Relaxed structures: In0.5Ga0.5As/In0.1875Al0.75Ga0.0625As0.8125Sb0.1875 on InP(001)

Each layer is strained to the substrate's lattice, and an alloy is one quasirandom cell.

A superlattice of the two layers (Al17As43Ga14In17Sb5), relaxed in r2SCAN:
96
Lattice="8.3226 0 0 0 8.3226 0 0 0 34.8704" pbc="T T T"
Ga 4.154 4.188 0.648
Ga 4.185 8.288 0.636
Ga 0.017 4.26 0.681
In 8.3 8.207 0.708
As 2.095 4.192 2.006
As 6.235 4.262 2.031
As 2.209 8.309 2.078
As 6.114 8.218 2.162
In 2.126 2.116 3.587
In 6.212 2.121 3.574
In 2.141 6.22 3.631
Ga 6.183 6.195 3.564
As 8.202 6.243 4.964
As 0.004 2.074 5.09
As 4.288 6.138 5.129
As 4.173 2.191 5.213
Ga 4.206 4.194 6.625
In 8.285 4.2 6.594
In 4.204 8.299 6.625
In 8.274 8.279 6.604
As 2.18 4.268 8.014
As 6.146 4.163 8.131
As 2.071 8.217 8.128
As 6.246 0.01 8.248
In 2.106 2.117 9.53
Ga 6.208 2.12 9.549
Ga 2.113 6.206 9.517
Ga 6.214 6.215 9.527
As 8.32 6.14 10.837
As 8.212 2.193 10.948
As 4.167 6.243 10.927
As 4.265 2.079 11.039
Ga 4.201 4.199 12.33
Ga 8.269 4.204 12.345
In 8.287 8.293 12.349
Ga 4.198 8.285 12.351
As 2.087 4.166 13.601
As 2.188 0.009 13.736
As 6.217 4.272 13.777
As 6.133 8.217 13.857
In 2.141 2.142 15.242
In 2.114 6.196 15.228
In 6.178 2.103 15.283
Ga 6.184 6.225 15.293
As 8.236 6.223 16.648
As 0.016 2.106 16.731
As 4.22 6.201 16.808
As 4.14 2.125 16.938
Al 4.083 8.286 18.145
In 0.081 8.304 18.219
Al 4.177 4.207 18.288
In 8.295 4.185 18.296
As 2.187 4.209 19.727
As 2.222 8.284 19.733
As 6.123 4.203 19.808
Sb 6.122 8.309 19.761
Ga 2.214 2.101 21.043
Al 6.082 2.18 21.185
Al 2.138 6.231 21.155
Al 6.199 6.174 21.283
Sb 0.037 2.02 22.493
As 0.045 6.288 22.509
As 4.106 2.115 22.639
As 4.123 6.207 22.647
Al 0.121 8.214 24.02
Al 4.06 8.318 23.955
In 0.021 4.231 24.137
Al 4.129 4.165 24.062
As 6.11 4.171 25.549
As 2.116 8.303 25.476
Sb 6.226 8.312 25.454
As 2.208 4.169 25.565
Al 2.123 2.078 26.861
Al 2.132 6.236 26.881
Al 6.192 2.158 26.959
Al 6.178 6.165 26.979
As 0.029 2.118 28.163
As 0.028 6.202 28.173
As 4.12 2.087 28.357
As 4.115 6.231 28.36
In 0.099 0.006 29.697
Al 4.124 4.171 29.75
Al 4.071 8.31 29.703
In 0.042 4.153 29.809
As 6.111 4.184 31.207
As 2.22 4.162 31.284
As 2.197 8.307 31.28
Sb 6.157 8.307 31.265
Ga 2.228 2.081 32.638
Al 6.094 2.207 32.646
Al 6.209 6.12 32.723
Al 2.138 6.224 32.662
Sb 0.001 2.162 34.025
As 0.024 6.134 33.978
As 4.158 6.225 34.107
As 4.175 2.091 34.163
